Relaxed structures: Im-3m Li(110) on P6/mmm AlB2(10-11)

6 cells of Li(110) on 4 of AlB2(10-11), with [1-1-1] along [1-210]; the film is strained by −0.7% and −2.1% in the plane and +1.0% along its normal. The learned potential PET-MAD placed the film on the substrate, for up to three pairs of terminations. DFT then relaxed up to 6 Å on each side of the interface, with the rest of the substrate held and the rest of the film rigid, and the same atoms of each slab alone.

The interface (Al24B48Li30), relaxed in r2SCAN+rVV10:
102
Lattice="-5.9766 0 0 0 -8.332 0 0 0 35.84" pbc="T T F"
B -2.991 -6.354 6.869
B -0.003 -6.354 6.869
B -4.485 -2.188 6.869
B -1.497 -2.188 6.869
Al -4.488 -8.024 7.012
Al -1.5 -8.024 7.012
Al -2.994 -3.858 7.012
Al -0.006 -3.858 7.012
B -4.485 -5.745 7.38
B -1.496 -5.745 7.38
B -2.991 -1.579 7.38
B -0.002 -1.579 7.38
B -4.48 -4.662 8.759
B -1.491 -4.662 8.759
B -5.974 -0.496 8.759
B -2.985 -0.496 8.759
Al -2.988 -6.438 9.097
Al 0 -6.438 9.097
Al -4.482 -2.272 9.097
Al -1.494 -2.272 9.097
B -4.48 -8.277 9.406
B -1.492 -8.277 9.406
B -5.974 -4.111 9.406
B -2.986 -4.111 9.406
B -4.481 -7.176 10.745
B -1.493 -7.176 10.745
B -5.976 -3.01 10.745
B -2.987 -3.01 10.745
Al -4.482 -4.823 11.091
Al -1.494 -4.823 11.091
Al -2.988 -0.657 11.091
Al 0 -0.657 11.091
B -2.988 -6.638 11.428
B 0 -6.638 11.428
B -4.482 -2.472 11.428
B -1.494 -2.472 11.428
B -2.988 -5.566 12.78
B 0 -5.566 12.78
B -4.482 -1.4 12.78
B -1.494 -1.4 12.78
Al -4.483 -7.354 13.089
Al -1.494 -7.354 13.089
Al -5.976 -3.21 13.093
Al -2.988 -3.21 13.093
B -4.482 -5.001 13.444
B -1.494 -5 13.444
B -2.988 -0.839 13.434
B 0 -0.839 13.434
B -2.989 -8.067 14.739
B 0 -8.067 14.738
B -4.481 -3.923 14.784
B -1.493 -3.923 14.784
Al -4.481 -1.587 15.097
Al -1.492 -1.587 15.097
Al -2.99 -5.71 15.152
Al -0.001 -5.71 15.152
B -4.483 -7.496 15.395
B -1.495 -7.496 15.395
B -5.975 -3.38 15.468
B -2.986 -3.38 15.468
B -4.484 -6.416 16.775
B -1.496 -6.416 16.775
B -5.971 -2.216 16.772
B -2.982 -2.216 16.772
Al -5.973 -8.271 17.055
Al -2.985 -8.271 17.055
Al -4.489 -4.125 17.269
Al -1.501 -4.125 17.269
B -4.476 -1.644 17.37
B -1.488 -1.644 17.37
B -2.99 -5.943 17.489
B -0.002 -5.943 17.488
Li -4.481 -7.12 19.083
Li -1.493 -7.12 19.083
Li -5.951 -1.928 19.145
Li -2.963 -1.927 19.145
Li -3.038 -4.735 19.661
Li -0.049 -4.735 19.661
Li -4.338 -2.993 21.838
Li -1.35 -2.993 21.838
Li -3.105 -0.174 21.791
Li -0.116 -0.174 21.791
Li -4.857 -5.846 22.011
Li -1.869 -5.846 22.011
Li -4.051 -7.177 24.356
Li -1.062 -7.177 24.356
Li -3.054 -4.4 24.356
Li -0.066 -4.4 24.356
Li -5.047 -1.623 24.356
Li -2.058 -1.623 24.356
Li -5.047 -5.786 26.789
Li -2.059 -5.786 26.789
Li -4.051 -3.009 26.789
Li -1.062 -3.009 26.789
Li -3.055 -0.231 26.789
Li -0.066 -0.231 26.789
Li -4.047 -7.169 29.168
Li -1.059 -7.169 29.168
Li -3.051 -4.391 29.168
Li -0.063 -4.391 29.168
Li -5.043 -1.614 29.168
Li -2.055 -1.614 29.168

The strained slab of Im-3m Li(110) alone (Li30), relaxed in r2SCAN+rVV10:
30
Lattice="-5.9766 0 0 0 -8.332 0 0 0 23.04" pbc="T T F"
Li -4.034 -7.145 6.711
Li -1.045 -7.145 6.711
Li -3.038 -4.368 6.711
Li -0.049 -4.368 6.711
Li -5.03 -1.591 6.711
Li -2.042 -1.591 6.711
Li -5.031 -5.762 9.088
Li -2.043 -5.762 9.088
Li -4.035 -2.984 9.088
Li -1.047 -2.984 9.088
Li -3.039 -0.207 9.088
Li -0.051 -0.207 9.088
Li -4.036 -7.155 11.517
Li -1.048 -7.155 11.517
Li -3.04 -4.378 11.517
Li -0.052 -4.378 11.517
Li -5.032 -1.6 11.517
Li -2.044 -1.6 11.517
Li -5.033 -5.764 13.95
Li -2.044 -5.764 13.95
Li -4.037 -2.986 13.95
Li -1.048 -2.986 13.95
Li -3.041 -0.209 13.95
Li -0.052 -0.209 13.95
Li -4.033 -7.146 16.329
Li -1.045 -7.146 16.329
Li -3.037 -4.369 16.329
Li -0.049 -4.369 16.329
Li -5.029 -1.591 16.329
Li -2.041 -1.591 16.329
